Relaxed structures: PbO2

In PbO2, one Pb atom in 8 was replaced by Cr, Zn or Ru. All runs used one cell of 24 atoms, in which the atoms and the lattice relaxed.

Cr substituting for Pb in PbO2 (Pa-3), 1 in 8, spin-polarized, relaxed in r2SCAN (doubtful: the run may have ended in a false, metastable or unconverged electronic or spin state):
{"group": "R-3", "cell": {"a": 7.43, "c": 18.554}, "sites": [["Cr", "3a", 0, 0, 0], ["O", "6c", 0, 0, 0.1792], ["O", "6c", 0, 0, 0.3315], ["O", "18f", 0.042, 0.2458, 0.9461], ["O", "18f", 0.0531, 0.4527, 0.1108], ["Pb", "3b", 0, 0, 0.5], ["Pb", "9d", 0, 0.5, 0.5], ["Pb", "9e", 0, 0.5, 0]]}

Cr substituting for Pb in PbO2 (Pa-3), 1 in 8, spin-polarized, relaxed in PBEsol:
{"group": "R-3", "cell": {"a": 7.433, "c": 18.72}, "sites": [["Cr", "3a", 0, 0, 0], ["O", "6c", 0, 0, 0.1808], ["O", "6c", 0, 0, 0.3321], ["O", "18f", 0.0397, 0.2372, 0.9467], ["O", "18f", 0.0499, 0.4569, 0.1111], ["Pb", "3b", 0, 0, 0.5], ["Pb", "9d", 0, 0.5, 0.5], ["Pb", "9e", 0, 0.5, 0]]}

Cr substituting for Pb in PbO2 (Pa-3), 1 in 8, spin-polarized, relaxed in B3LYP (doubtful: the run may have ended in a false, metastable or unconverged electronic or spin state):
{"group": "R-3", "cell": {"a": 7.481, "c": 18.696}, "sites": [["Cr", "3a", 0, 0, 0], ["O", "6c", 0, 0, 0.178], ["O", "6c", 0, 0, 0.3303], ["O", "18f", 0.0418, 0.2454, 0.9462], ["O", "18f", 0.0542, 0.4514, 0.1104], ["Pb", "3b", 0, 0, 0.5], ["Pb", "9d", 0, 0.5, 0.5], ["Pb", "9e", 0, 0.5, 0]]}

Zn substituting for Pb in PbO2 (Pa-3), 1 in 8, spin-polarized, relaxed in r2SCAN:
{"group": "R-3", "cell": {"a": 7.527, "c": 18.477}, "sites": [["O", "6c", 0, 0, 0.1748], ["O", "6c", 0, 0, 0.3327], ["O", "18f", 0.0478, 0.267, 0.9455], ["O", "18f", 0.0512, 0.2748, 0.444], ["Pb", "3b", 0, 0, 0.5], ["Pb", "9d", 0, 0.5, 0.5], ["Pb", "9e", 0, 0.5, 0], ["Zn", "3a", 0, 0, 0]]}

Zn substituting for Pb in PbO2 (Pa-3), 1 in 8, spin-polarized, relaxed in PBEsol:
{"group": "R-3", "cell": {"a": 7.543, "c": 18.481}, "sites": [["O", "6c", 0, 0, 0.1758], ["O", "6c", 0, 0, 0.3334], ["O", "18f", 0.049, 0.267, 0.9457], ["O", "18f", 0.0506, 0.2745, 0.444], ["Pb", "3b", 0, 0, 0.5], ["Pb", "9d", 0, 0.5, 0.5], ["Pb", "9e", 0, 0.5, 0], ["Zn", "3a", 0, 0, 0]]}

Zn substituting for Pb in PbO2 (Pa-3), 1 in 8, spin-polarized, relaxed in HSE06:
{"group": "R-3", "cell": {"a": 7.509, "c": 18.412}, "sites": [["O", "6c", 0, 0, 0.1725], ["O", "6c", 0, 0, 0.3315], ["O", "18f", 0.0436, 0.2718, 0.4433], ["O", "18f", 0.0509, 0.2724, 0.9458], ["Pb", "3b", 0, 0, 0.5], ["Pb", "9d", 0, 0.5, 0.5], ["Pb", "9e", 0, 0.5, 0], ["Zn", "3a", 0, 0, 0]]}

Zn substituting for Pb in PbO2 (Pa-3), 1 in 8, spin-polarized, relaxed in B3LYP:
{"group": "R-3", "cell": {"a": 7.607, "c": 18.658}, "sites": [["O", "6c", 0, 0, 0.1724], ["O", "6c", 0, 0, 0.3314], ["O", "18f", 0.0432, 0.2717, 0.4432], ["O", "18f", 0.05, 0.2717, 0.9459], ["Pb", "3b", 0, 0, 0.5], ["Pb", "9d", 0, 0.5, 0.5], ["Pb", "9e", 0, 0.5, 0], ["Zn", "3a", 0, 0, 0]]}

Ru substituting for Pb in PbO2 (Pa-3), 1 in 8, spin-polarized, relaxed in r2SCAN:
{"group": "R-3", "cell": {"a": 7.464, "c": 18.773}, "sites": [["O", "6c", 0, 0, 0.177], ["O", "6c", 0, 0, 0.3305], ["O", "18f", 0.0423, 0.2476, 0.9461], ["O", "18f", 0.052, 0.4536, 0.1108], ["Pb", "3b", 0, 0, 0.5], ["Pb", "9d", 0, 0.5, 0.5], ["Pb", "9e", 0, 0.5, 0], ["Ru", "3a", 0, 0, 0]]}

Ru substituting for Pb in PbO2 (Pa-3), 1 in 8, spin-polarized, relaxed in PBEsol:
{"group": "R-3", "cell": {"a": 7.47, "c": 18.836}, "sites": [["O", "6c", 0, 0, 0.1781], ["O", "6c", 0, 0, 0.3313], ["O", "18f", 0.0422, 0.2445, 0.9463], ["O", "18f", 0.0501, 0.4561, 0.1112], ["Pb", "3b", 0, 0, 0.5], ["Pb", "9d", 0, 0.5, 0.5], ["Pb", "9e", 0, 0.5, 0], ["Ru", "3a", 0, 0, 0]]}
